Relaxed point defects in CsK2Au3Sb2 (R-3m)

Each is one defect in a periodic cell, named by the atoms that it adds and removes. Nearby atoms may have rearranged, and its site needn't be the most stable one. Unless it was free, the lattice is the bulk crystal's, which may come from another functional.

One interstitial S atom (Au18Cs6K12SSb12, charge -2), relaxed in r2SCAN+rVV10:
49
Lattice="-3.1471 -9.085 7.2478 -9.4414 1.817 7.2478 -9.4414 -1.817 -7.2478" pbc="T T T"
Au -10.978 -6.296 -3.564
Au -10.978 -0.919 -3.562
Au -7.912 -0.92 -3.6
Au -9.418 -3.602 -3.524
K -12.554 -3.587 -1.867
K -6.277 -3.585 -1.851
Sb -12.517 -7.335 -1.645
Sb -9.412 -1.782 -1.555
Sb -15.786 -1.698 -1.646
Cs -9.456 -5.483 0.012
Cs -12.58 -10.865 0.093
Sb -9.49 -9.186 1.66
Sb -12.433 -3.455 1.676
K -12.933 -7.008 1.816
Sb -6.306 -3.635 1.797
K -15.739 -2.178 1.827
K -3.217 -1.833 1.877
K -9.366 -1.734 1.908
S -15.701 -5.367 2.031
Au -8.153 -4.671 3.391
Au -4.475 -4.669 3.418
Au -6.282 -1.526 3.43
Au -9.488 -7.37 3.61
Au -14.168 0.896 3.624
Au -17.252 -9.945 3.702
Au -11.049 -4.467 3.677
Au -12.564 -1.725 3.675
Au -15.778 -7.4 3.806
Au -17.465 -4.412 3.813
Au -13.988 -4.393 3.818
K -12.645 -7.274 5.318
K -6.271 -7.258 5.392
K -18.848 -7.225 5.364
K -9.481 -1.769 5.392
Sb -9.53 -5.56 5.579
Sb -15.726 -5.396 5.641
Sb -12.576 0.104 5.631
Cs -6.328 -3.652 6.205
Cs -12.559 -3.633 7.249
Cs -15.762 -9.027 7.264
Cs -9.436 -9.035 7.26
Sb -6.258 -7.411 8.939
Sb -12.598 -7.243 8.865
Sb -9.593 -1.671 8.922
K -9.066 -5.193 9.06
K -15.772 -5.475 9.173
Au -12.542 -5.475 10.849
Au -14.167 -8.148 10.857
Au -11.039 -8.087 10.858

One interstitial S atom (Au18Cs6K12SSb12), loosely relaxed in r2SCAN+rVV10:
49
Lattice="-3.1471 -9.085 7.2478 -9.4414 1.817 7.2478 -9.4414 -1.817 -7.2478" pbc="T T T"
Au -9.578 -3.728 -3.497
Au -10.8 -6.256 -3.021
K -12.634 -3.607 -1.812
K -6.319 -3.647 -1.816
Sb -15.648 -1.725 -1.754
Sb -9.409 -1.801 -1.663
Sb -12.7 -7.332 -1.627
Cs -12.628 -10.819 0.029
Cs -15.69 -5.525 0.054
Cs -6.282 0.011 0.067
Cs -9.401 -5.425 0.155
S -17.402 -2.778 0.27
Sb -9.421 -9.03 1.699
Sb -12.546 -3.652 1.709
Sb -6.318 -3.635 1.698
K -12.535 -7.247 1.918
K -9.437 -1.792 1.858
K -3.192 -1.794 1.931
K -15.477 -1.658 2.103
Au -14.113 -9.985 3.614
Au -10.983 -9.978 3.646
Au -17.173 -9.931 3.575
Au -15.695 -7.244 3.624
Au -6.27 -1.764 3.601
Au -11.071 0.903 3.619
Au -7.877 -9.908 3.71
Au -9.432 -7.241 3.682
Au -10.984 -4.571 3.664
Au -7.88 -4.566 3.66
Au -14.154 -4.533 3.652
Au -4.819 -4.54 3.713
Au -12.538 -1.854 3.694
Au -17.43 -4.634 3.753
K -9.498 -1.854 5.184
K -18.879 -7.296 5.444
K -12.565 -7.268 5.374
K -6.335 -7.289 5.377
Sb -15.703 -5.453 5.612
Sb -12.605 -0.008 5.616
Sb -9.432 -5.442 5.658
Cs -15.718 -9.079 7.237
Cs -12.627 -3.652 7.268
Sb -12.639 -7.271 8.913
Sb -6.159 -7.199 8.859
Sb -9.652 -1.97 9.047
K -9.446 -5.535 9.201
K -15.728 -5.445 9.165
Au -11.015 -8.149 10.853
Au -12.644 -5.519 10.936

One interstitial S atom (Au18Cs6K12SSb12, charge -1, atomic moments summing to 0.5 μB), relaxed in r2SCAN+rVV10:
49
Lattice="-3.1471 -9.085 7.2478 -9.4414 1.817 7.2478 -9.4414 -1.817 -7.2478" pbc="T T T"
Au -7.875 -0.919 -3.577
Au -9.488 -3.663 -3.484
Au -10.887 -6.246 -3.086
K -12.595 -3.63 -1.802
K -6.329 -3.641 -1.81
Sb -15.591 -1.714 -1.782
Sb -12.739 -7.388 -1.581
Sb -9.435 -1.769 -1.592
Cs -12.61 -10.853 0.032
Cs -15.681 -5.523 0.03
Cs -9.429 -5.44 0.113
Sb -15.556 -8.979 1.608
Sb -9.451 -9.088 1.707
Sb -6.297 -3.654 1.69
Sb -12.595 -3.642 1.716
K -12.528 -7.248 1.923
K -9.427 -1.812 1.857
K -3.136 -1.779 1.972
K -15.634 -1.748 2.102
Au -17.154 -9.903 3.535
Au -14.104 -9.965 3.639
Au -15.675 -7.211 3.632
Au -7.867 -4.576 3.643
Au -6.239 -1.775 3.596
Au -11.08 0.897 3.623
Au -7.898 -9.956 3.705
Au -9.446 -7.286 3.679
Au -11.019 -4.582 3.65
Au -14.181 -4.53 3.681
Au -4.778 -4.543 3.712
Au -12.612 -1.831 3.68
Au -17.362 -4.555 3.766
K -9.549 -1.876 5.089
K -18.883 -7.251 5.433
K -12.579 -7.254 5.397
K -6.344 -7.295 5.39
Sb -9.434 -5.454 5.624
Sb -12.611 -0.006 5.631
Sb -15.702 -5.454 5.667
Cs -15.749 -9.081 7.233
Cs -9.41 -9.055 7.343
Cs -12.585 -3.64 7.333
S -7.964 -0.995 7.316
Sb -12.64 -7.288 8.919
Sb -9.571 -1.887 9.108
K -15.741 -5.463 9.186
K -9.421 -5.466 9.214
Au -10.971 -8.145 10.835
Au -12.636 -5.549 10.959
